Relaxed structures from a DFT study of the N vacancy at the threading screw (c-type) dislocation in AlN (P63mc)

They can include metastable forms and reference structures, such as a clean host or a free molecule. Learned potentials proposed many of the starting structures, and made any amorphous part.

The defect in the dipole's cell (Al336N335, charge +1), relaxed in r2SCAN:
671
Lattice="17.0646 -18.8737 2.4891 20.2065 18.8737 -2.4891 0 0 9.9566" pbc="T T T"
N 26.643 11.681 -1.413
N 17.375 11.676 -1.335
N 15.842 14.332 -1.334
N 20.457 11.694 -1.207
N 23.551 11.692 -1.234
N 18.904 14.409 -1.105
N 22.003 14.404 -1.051
Al 14.229 9.886 -1.026
Al 26.671 9.88 -0.867
Al 15.802 7.221 -0.826
Al 17.353 9.882 -0.768
Al 15.798 12.535 -0.83
N 20.446 17.111 -0.799
Al 25.12 7.186 -0.736
Al 20.455 9.887 -0.653
Al 23.562 9.886 -0.687
Al 25.119 12.578 -0.673
Al 17.35 4.503 -0.556
Al 18.902 7.189 -0.646
Al 22.011 7.189 -0.616
Al 18.9 12.584 -0.626
Al 22.009 12.584 -0.574
Al 20.458 4.495 -0.461
Al 23.577 4.491 -0.509
Al 17.344 15.274 -0.517
Al 20.455 15.279 -0.392
Al 18.909 1.808 -0.228
Al 22.025 1.804 -0.216
N 4.914 4.511 -0.11
N 31.167 1.836 0.008
Al 23.557 -0.88 0.123
Al 1.802 0.889 0.087
Al 4.898 0.886 0.088
Al 35.961 0.89 0.139
N 7.981 4.619 0.093
Al 14.122 -0.922 0.2
Al 7.941 0.93 0.247
N 9.335 2.077 0.171
N 32.822 4.505 0.226
Al 26.661 -0.885 0.264
Al 32.767 0.954 0.277
N 9.599 7.212 0.398
Al 15.769 -3.578 0.495
Al 25.074 -3.583 0.536
Al 6.455 3.599 0.478
N 11.156 9.9 0.54
N 11.066 -4.5 0.602
N 11.16 4.508 0.585
N 29.788 -4.497 0.664
Al 11.066 1.501 0.671
N 29.711 4.489 0.711
Al 12.666 -3.527 0.826
Al 7.979 6.352 0.804
N 12.71 7.209 0.756
Al 26.608 -6.321 0.89
Al 28.103 -3.709 0.918
Al 31.309 3.519 0.926
Al 9.449 3.774 0.878
N 28.19 7.185 0.894
N 14.258 9.905 0.875
Al 29.743 -1.522 0.993
N 12.876 1.963 1.037
N 26.634 9.874 1.033
N 7.976 -4.486 1.057
N 31.482 -1.96 1.076
N 26.633 4.471 1.149
N 14.284 4.556 1.095
N 15.818 7.213 1.075
N 17.361 9.904 1.131
N 15.804 12.61 1.065
Al 11.131 -6.283 1.182
N 9.561 -1.734 1.221
Al 11.118 6.305 1.163
N 25.088 7.18 1.161
N 20.451 9.896 1.247
N 23.543 9.893 1.214
N 25.09 12.595 1.229
Al 9.573 -8.989 1.327
Al 29.732 -6.302 1.268
N 4.899 -4.476 1.347
N 28.222 1.7 1.333
N 17.349 4.474 1.344
Al 29.781 6.278 1.299
N 18.904 7.184 1.254
N 21.999 7.182 1.286
Al 12.672 8.999 1.314
N 18.904 12.611 1.273
N 21.997 12.603 1.326
N 20.448 4.472 1.44
N 23.551 4.47 1.395
N 17.349 15.319 1.373
Al 9.564 -3.616 1.511
N 6.427 -1.773 1.527
Al 28.222 8.98 1.476
Al 14.222 11.689 1.469
N 20.448 15.307 1.506
Al 8.016 -6.299 1.555
Al 31.331 -3.715 1.626
N 34.397 -1.74 1.619
N 15.773 1.749 1.579
N 25.084 1.764 1.591
Al 28.216 3.605 1.618
Al 12.705 3.682 1.556
Al 14.237 6.344 1.573
Al 15.788 9.006 1.618
N 3.347 -1.768 1.667
N 18.886 1.768 1.673
N 21.995 1.768 1.686
Al 26.666 6.292 1.653
Al 25.107 8.98 1.725
Al 17.341 11.689 1.744
Al 26.652 11.651 1.669
Al 15.77 14.39 1.736
Al 17.336 6.296 1.813
Al 18.895 8.988 1.799
Al 22.002 8.988 1.837
Al 23.555 11.682 1.844
Al 6.468 -3.608 1.916
Al 15.774 3.607 1.914
Al 20.447 6.292 1.916
Al 23.556 6.291 1.87
Al 20.447 11.686 1.87
N 17.309 -0.93 1.992
N 20.437 -0.924 1.985
N 23.556 -0.93 2.024
N 1.794 0.928 1.988
N 4.899 0.932 1.993
N 35.943 0.936 2.034
Al 25.112 3.605 1.982
Al 18.887 14.385 1.973
Al 22.002 14.379 2.026
Al 3.358 -3.599 2.074
N 14.098 -0.975 2.119
N 26.654 -0.968 2.142
N 7.945 0.943 2.112
Al 18.886 3.6 2.077
Al 21.998 3.6 2.097
Al 7.882 -0.884 2.221
Al 10.67 -0.715 2.203
Al 14.139 0.947 2.187
N 32.741 0.994 2.189
N 18.867 -14.372 2.331
N 18.875 -3.609 2.261
N 21.992 -3.61 2.28
Al 4.893 -0.909 2.334
Al 32.832 -0.897 2.276
Al 17.319 0.91 2.337
Al 26.536 0.879 2.294
Al 20.442 17.072 2.274
N 15.743 -14.37 2.428
N 20.431 -6.292 2.44
N 15.754 -3.617 2.391
N 25.103 -3.618 2.434
Al 1.801 -0.905 2.374
Al 35.964 -0.902 2.376
Al 29.298 0.7 2.368
Al 20.433 0.91 2.373
Al 23.53 0.912 2.371
N 10.976 1.003 2.434
N 6.472 3.625 2.384
N 17.314 -11.685 2.516
N 20.426 -11.675 2.484
N 18.873 -8.986 2.52
N 17.318 -6.297 2.493
N 23.546 -6.297 2.538
N 23.524 -11.642 2.602
N 15.764 -9 2.635
N 21.981 -8.974 2.553
N 14.197 -11.677 2.699
N 25.101 -8.988 2.733
N 14.207 -6.338 2.693
N 12.637 -3.68 2.731
Al 15.743 -1.767 2.729
Al 18.873 -1.78 2.667
Al 21.985 -1.781 2.685
N 29.663 -1.022 2.706
Al 3.353 1.786 2.673
N 9.553 3.701 2.738
N 8.025 6.331 2.704
N 26.651 -6.314 2.785
N 28.185 -3.665 2.789
Al 25.083 -1.783 2.803
Al 6.435 1.788 2.772
Al 34.397 1.786 2.791
N 31.281 3.672 2.833
Al 17.318 -15.288 2.876
Al 20.422 -15.291 2.853
N 12.64 -8.992 2.891
Al 20.428 -4.476 2.915
Al 14.213 -15.283 3.05
Al 18.876 -12.593 3.033
N 11.073 -11.681 3.008
Al 17.327 -4.477 2.968
Al 23.527 -4.481 3.006
Al 9.492 1.855 3.042
Al 4.908 4.488 2.965
Al 15.774 -12.59 3.139
Al 21.971 -12.583 3.078
Al 17.333 -9.895 3.146
Al 20.426 -9.884 3.108
Al 18.88 -7.182 3.072
Al 21.973 -7.175 3.099
N 11.082 -6.302 3.083
N 11.159 6.283 3.064
Al 23.514 -9.867 3.221
N 9.532 -8.991 3.225
Al 15.789 -7.203 3.196
N 29.776 -6.267 3.168
Al 14.242 -4.537 3.178
Al 28.107 -1.86 3.211
Al 7.977 4.526 3.224
N 29.734 6.295 3.2
N 12.709 8.978 3.214
Al 14.228 -9.888 3.33
Al 25.069 -7.194 3.277
Al 26.602 -4.516 3.279
Al 12.726 -1.957 3.317
Al 32.89 4.539 3.267
Al 12.669 -12.584 3.389
N 9.422 -3.723 3.381
Al 31.364 1.966 3.436
N 28.191 8.987 3.376
N 14.261 11.68 3.365
Al 26.632 -9.874 3.472
Al 12.678 -7.2 3.481
N 7.955 -6.33 3.455
N 31.304 -3.514 3.512
N 12.672 3.527 3.454
N 28.076 3.702 3.489
N 14.251 6.277 3.467
Al 9.565 7.195 3.469
N 15.808 8.982 3.516
Al 11.122 -9.895 3.631
Al 28.182 -7.185 3.584
N 26.612 6.322 3.554
N 25.082 8.991 3.625
Al 11.121 9.888 3.62
N 17.363 11.686 3.641
N 26.633 11.669 3.57
N 15.823 14.39 3.624
Al 11.1 -4.512 3.668
Al 11.075 4.499 3.682
N 17.35 6.271 3.711
N 18.906 8.979 3.698
N 21.997 8.984 3.739
N 23.547 11.699 3.745
Al 9.566 -7.208 3.841
Al 29.706 -4.49 3.763
N 6.426 -3.575 3.825
N 10.962 -1.371 3.799
N 15.789 3.565 3.805
Al 29.745 4.513 3.78
N 20.447 6.274 3.816
N 23.538 6.276 3.772
Al 12.663 7.191 3.846
N 20.453 11.694 3.772
N 29.613 1.36 3.943
N 25.077 3.571 3.891
N 18.905 14.403 3.876
N 22.006 14.406 3.928
N 3.336 -3.571 3.974
N 18.89 3.574 3.975
N 21.986 3.572 3.997
Al 28.217 7.204 3.965
Al 14.225 9.883 3.953
N 7.901 -0.866 4.069
N 14.129 0.868 4.101
N 26.554 0.857 4.148
Al 14.2 4.488 4.148
Al 26.662 9.877 4.116
Al 15.786 12.57 4.123
Al 7.966 -4.593 4.173
Al 9.286 -2.053 4.205
N 4.878 -0.875 4.234
N 32.784 -0.853 4.162
N 17.313 0.878 4.23
Al 15.777 7.191 4.151
Al 25.093 7.216 4.245
Al 17.34 9.882 4.205
N 20.464 17.109 4.175
Al 31.122 -1.743 4.301
N 1.789 -0.876 4.273
N 35.946 -0.871 4.268
N 20.43 0.881 4.272
N 23.52 0.876 4.269
Al 12.461 1.766 4.256
Al 27.941 2.045 4.337
Al 26.613 4.587 4.259
Al 18.887 7.188 4.329
Al 20.447 9.888 4.324
Al 23.553 9.896 4.292
Al 25.117 12.583 4.305
Al 4.9 -4.502 4.425
Al 17.316 4.494 4.419
Al 21.996 7.194 4.363
Al 18.896 12.581 4.351
Al 22.006 12.587 4.404
Al 20.435 4.497 4.516
Al 23.54 4.502 4.472
Al 17.346 15.271 4.452
N 15.808 -1.823 4.625
N 18.896 -1.809 4.566
N 22.006 -1.81 4.585
N 3.379 1.812 4.573
Al 15.71 1.803 4.599
Al 20.458 15.278 4.583
Al 6.431 -1.807 4.663
N 25.133 -1.811 4.702
Al 34.36 -1.796 4.662
N 6.517 1.811 4.673
Al 18.864 1.808 4.742
Al 25.062 1.809 4.718
N 34.451 1.837 4.682
N 17.31 -15.257 4.776
N 20.425 -15.259 4.754
N 20.444 -4.496 4.816
Al 3.345 -1.806 4.751
Al 21.976 1.809 4.77
N 14.192 -15.247 4.944
N 18.876 -12.575 4.933
N 17.333 -4.505 4.868
N 23.564 -4.499 4.907
N 9.698 1.86 4.899
N 4.939 4.502 4.868
N 15.76 -12.571 5.038
N 21.986 -12.567 4.979
N 17.329 -9.893 5.046
N 20.436 -9.88 5.008
N 18.885 -7.192 4.972
N 21.996 -7.184 5
N 28.258 -1.874 5.044
N 23.543 -9.871 5.121
N 15.788 -7.226 5.095
N 14.267 -4.613 5.074
Al 17.349 -0.881 5.065
Al 20.443 -0.883 5.062
Al 23.548 -0.882 5.104
Al 1.823 0.889 5.066
Al 4.936 0.883 5.077
Al 36.001 0.893 5.104
N 8.058 4.518 5.114
Al 17.314 -17.085 5.179
N 14.209 -9.877 5.228
N 25.109 -7.2 5.175
N 26.678 -4.526 5.171
N 12.913 -2.073 5.15
Al 14.307 -0.926 5.226
Al 8.129 0.924 5.177
N 32.903 4.612 5.163
N 12.648 -12.54 5.28
Al 18.889 -3.576 5.34
Al 26.697 -0.91 5.259
Al 32.971 0.948 5.313
N 31.551 2.063 5.271
Al 18.875 -14.391 5.409
N 26.668 -9.884 5.371
N 12.648 -7.205 5.383
Al 21.99 -3.577 5.359
N 9.611 7.197 5.367
Al 15.774 -14.387 5.507
N 11.089 -9.889 5.532
N 28.232 -7.197 5.482
Al 20.433 -6.275 5.519
Al 15.792 -3.594 5.457
Al 25.094 -3.581 5.516
Al 6.479 3.582 5.472
N 11.156 9.885 5.519
Al 17.333 -11.692 5.594
Al 20.427 -11.685 5.562
Al 18.883 -8.983 5.598
Al 21.976 -8.974 5.633
Al 17.34 -6.284 5.568
Al 23.534 -6.28 5.618
N 11.087 -4.501 5.567
N 11.18 4.503 5.576
Al 23.513 -11.668 5.69
Al 15.795 -9 5.715
N 9.536 -7.2 5.742
N 29.803 -4.499 5.656
Al 11.183 -1.498 5.651
N 29.732 4.505 5.676
N 12.706 7.193 5.743
Al 14.234 -11.672 5.771
Al 25.078 -8.988 5.812
Al 14.267 -6.347 5.786
Al 29.848 1.425 5.801
Al 9.581 3.529 5.801
Al 8.018 6.295 5.775
Al 26.631 -6.299 5.863
Al 12.799 -3.77 5.86
Al 28.182 -3.566 5.877
N 28.188 7.205 5.867
N 14.259 9.884 5.852
Al 12.678 -8.993 5.969
N 9.372 -1.958 6.017
Al 31.439 3.768 5.96
N 14.271 4.487 6.031
N 15.812 7.19 6.047
N 26.644 9.899 6.015
N 15.83 12.553 6.025
Al 11.123 -11.678 6.093
Al 11.128 -6.3 6.147
N 7.964 -4.55 6.077
N 25.085 7.204 6.146
N 17.366 9.88 6.105
N 31.349 -1.739 6.245
N 12.685 1.737 6.197
N 28.057 1.928 6.155
N 26.623 4.537 6.164
Al 11.115 6.284 6.154
N 18.905 7.179 6.231
N 20.454 9.894 6.226
N 23.545 9.903 6.193
N 25.102 12.608 6.205
Al 9.573 -8.991 6.302
Al 29.734 -6.29 6.252
N 4.898 -4.469 6.325
N 17.349 4.477 6.322
Al 29.78 6.305 6.267
N 21.999 7.184 6.265
Al 12.672 8.984 6.293
N 18.91 12.601 6.253
N 22.004 12.605 6.304
N 20.451 4.472 6.418
N 23.549 4.472 6.373
Al 14.23 11.665 6.437
N 17.36 15.305 6.364
Al 9.542 -3.678 6.538
Al 31.302 -3.611 6.536
N 15.82 1.776 6.503
Al 12.683 3.617 6.486
Al 14.231 6.298 6.526
Al 28.228 8.997 6.455
N 20.461 15.306 6.483
Al 8.01 -6.339 6.557
N 34.442 -1.766 6.562
N 6.476 -1.745 6.56
N 18.901 1.771 6.644
N 25.119 1.753 6.615
Al 28.203 3.674 6.639
Al 15.787 8.986 6.591
Al 26.676 11.687 6.647
N 3.364 -1.764 6.652
N 22.008 1.768 6.671
Al 26.663 6.335 6.654
Al 25.111 9.001 6.707
Al 17.358 11.656 6.721
Al 15.834 14.28 6.72
Al 17.338 6.294 6.79
Al 23.559 6.295 6.849
Al 18.901 8.98 6.777
Al 22.007 8.99 6.816
Al 20.457 11.683 6.849
Al 23.565 11.691 6.822
Al 6.474 -3.602 6.895
Al 15.78 3.61 6.891
Al 20.45 6.29 6.894
N 17.348 -0.928 6.971
N 20.45 -0.923 6.964
N 23.556 -0.93 7.002
N 1.823 0.929 6.967
N 4.944 0.934 6.972
N 35.994 0.938 7.007
Al 25.117 3.609 6.961
Al 18.908 14.375 6.951
Al 22.017 14.381 7.004
N 17.331 -17.056 7.077
Al 3.362 -3.596 7.056
N 14.302 -0.939 7.091
N 8.152 0.98 7.097
Al 18.892 3.602 7.052
Al 22.004 3.6 7.079
N 18.886 -3.61 7.242
Al 8.11 -0.942 7.166
N 26.677 -0.947 7.153
Al 30.067 -0.911 7.232
Al 32.963 -0.883 7.235
Al 11.579 0.718 7.181
Al 14.366 0.887 7.199
N 32.965 0.942 7.169
N 18.882 -14.372 7.309
N 21.996 -3.61 7.259
Al 4.931 -0.906 7.317
Al 35.992 -0.901 7.343
Al 17.356 0.912 7.312
Al 26.734 0.956 7.253
Al 20.476 17.071 7.256
N 15.769 -14.36 7.406
N 20.437 -6.295 7.419
N 15.775 -3.619 7.363
N 25.106 -3.615 7.415
N 11.272 -0.998 7.414
Al 1.818 -0.904 7.352
Al 20.45 0.911 7.352
Al 23.564 0.911 7.352
N 6.494 3.622 7.368
N 17.326 -11.68 7.494
N 20.438 -11.68 7.463
N 18.88 -8.988 7.499
N 21.99 -8.984 7.533
N 17.327 -6.3 7.469
N 23.549 -6.299 7.518
N 23.547 -11.674 7.586
N 15.774 -8.99 7.615
Al 18.894 -1.78 7.65
N 29.959 0.832 7.571
Al 3.381 1.786 7.648
N 14.221 -11.643 7.671
N 25.104 -9 7.71
N 14.223 -6.324 7.687
N 12.694 -3.696 7.719
Al 21.993 -1.781 7.664
Al 6.507 1.771 7.707
N 9.611 3.684 7.706
N 8.038 6.341 7.667
Al 20.438 -15.292 7.831
N 26.65 -6.336 7.759
N 28.194 -3.705 7.782
Al 15.813 -1.784 7.751
Al 25.088 -1.77 7.762
Al 34.471 1.793 7.808
N 31.334 3.664 7.817
Al 17.335 -15.287 7.856
N 12.645 -8.981 7.869
Al 17.339 -4.483 7.944
Al 20.434 -4.479 7.894
Al 4.92 4.482 7.947
Al 14.238 -15.265 8.015
Al 18.885 -12.593 8.012
N 11.088 -11.664 7.996
N 11.087 -6.276 8.049
Al 23.529 -4.481 7.981
Al 12.755 -1.85 8.024
Al 15.786 -12.58 8.114
Al 21.982 -12.593 8.06
Al 17.339 -9.891 8.126
Al 20.431 -9.888 8.087
Al 18.885 -7.184 8.05
Al 21.978 -7.181 8.077
Al 31.407 1.811 8.1
N 11.163 6.304 8.055
Al 23.524 -9.888 8.198
N 9.537 -8.97 8.204
Al 15.8 -7.197 8.183
N 29.777 -6.301 8.153
Al 14.27 -4.521 8.205
Al 26.594 -4.541 8.226
Al 28.08 -1.924 8.162
Al 8.005 4.54 8.153
N 29.742 6.271 8.168
N 12.711 8.991 8.192
Al 14.24 -9.868 8.311
Al 25.068 -7.206 8.25
Al 9.523 1.96 8.293
Al 32.913 4.512 8.29
N 14.264 11.681 8.339
Al 12.709 -12.526 8.376
Al 26.632 -9.891 8.448
N 31.391 -3.687 8.429
N 9.574 -3.522 8.436
N 12.826 3.726 8.356
N 14.292 6.332 8.428
N 28.196 8.975 8.355
Al 12.681 -7.188 8.454
N 7.995 -6.271 8.452
N 28.235 3.511 8.537
N 26.654 6.265 8.549
Al 9.567 7.2 8.453
N 15.82 8.999 8.492
Al 11.125 -9.877 8.612
Al 28.179 -7.201 8.561
Al 11.148 4.513 8.642
N 25.097 8.977 8.605
Al 11.119 9.888 8.598
Al 11.171 -4.495 8.665
Al 29.731 -4.525 8.714
N 17.365 6.28 8.693
N 23.553 6.267 8.748
N 18.914 8.977 8.679
N 22.004 8.981 8.717
Al 9.583 -7.186 8.832
N 6.457 -3.56 8.786
N 11.286 1.376 8.777
N 15.823 3.578 8.801
Al 29.825 4.491 8.772
N 20.46 6.272 8.795
Al 12.68 7.207 8.812
N 25.115 3.559 8.853
N 3.356 -3.569 8.955
N 14.348 0.87 9.047
N 18.914 3.573 8.952
N 22.013 3.57 8.978
Al 28.235 7.187 8.954
Al 8.047 -4.485 9.131
N 8.117 -0.862 9.081
N 32.957 -0.861 9.102
Al 14.282 4.595 9.147
Al 31.644 -2.073 9.247
Al 9.782 -1.764 9.239
N 4.934 -0.873 9.21
N 35.995 -0.869 9.244
N 17.374 0.879 9.211
N 23.592 0.874 9.246
N 26.783 0.872 9.164
Al 12.963 2.057 9.181
Al 26.7 4.481 9.221
N 1.816 -0.876 9.251
N 20.468 0.88 9.251
Al 28.447 1.763 9.342
Al 4.93 -4.49 9.4
N 3.35 1.814 9.547
Al 6.537 -1.799 9.579
N 18.879 -1.806 9.551
N 22.009 -1.807 9.566
N 6.44 1.828 9.603
Al 15.82 1.81 9.64
Al 25.18 1.803 9.643
N 20.439 -15.258 9.731
Al 3.383 -1.803 9.722
N 15.735 -1.807 9.652
N 25.142 -1.812 9.664
Al 34.459 -1.801 9.677
N 34.369 1.815 9.712
N 17.325 -15.256 9.756
N 17.311 -4.496 9.847
N 20.434 -4.493 9.795
N 14.215 -15.249 9.918
N 18.879 -12.572 9.912
N 23.552 -4.499 9.882
N 12.551 -1.855 9.881
N 15.765 -12.565 10.015
N 21.991 -12.571 9.96
N 17.322 -9.883 10.026
N 20.433 -9.879 9.987
N 18.875 -7.187 9.952
N 21.989 -7.184 9.977
N 28.217 -1.93 10.048
Al 20.44 -0.883 10.042
N 23.54 -9.873 10.096
N 15.764 -7.196 10.08
N 26.633 -4.557 10.126
N 14.189 -4.514 10.096
Al 17.318 -0.879 10.054
Al 17.341 -17.084 10.16
N 14.205 -9.875 10.21
N 25.095 -7.209 10.15
N 12.66 -12.557 10.276
N 26.665 -9.881 10.349
Al 18.876 -3.575 10.319
Al 21.981 -3.576 10.337
Al 18.885 -14.389 10.387
N 12.634 -7.196 10.353
Al 15.785 -14.381 10.481
Al 20.429 -11.685 10.54
N 11.089 -9.89 10.51
N 28.221 -7.195 10.463
Al 20.427 -6.273 10.497
Al 17.334 -11.686 10.572
Al 18.88 -8.98 10.577
Al 21.973 -8.974 10.609
Al 17.329 -6.276 10.551
Al 23.526 -6.281 10.594
Al 23.519 -11.669 10.66
Al 15.785 -8.984 10.695
N 9.539 -7.194 10.729
Al 14.239 -11.672 10.758
Al 25.072 -8.992 10.789
Al 14.227 -6.293 10.759
Al 12.675 -8.984 10.948
Al 11.126 -11.683 11.066
N 17.3 -17.06 12.061
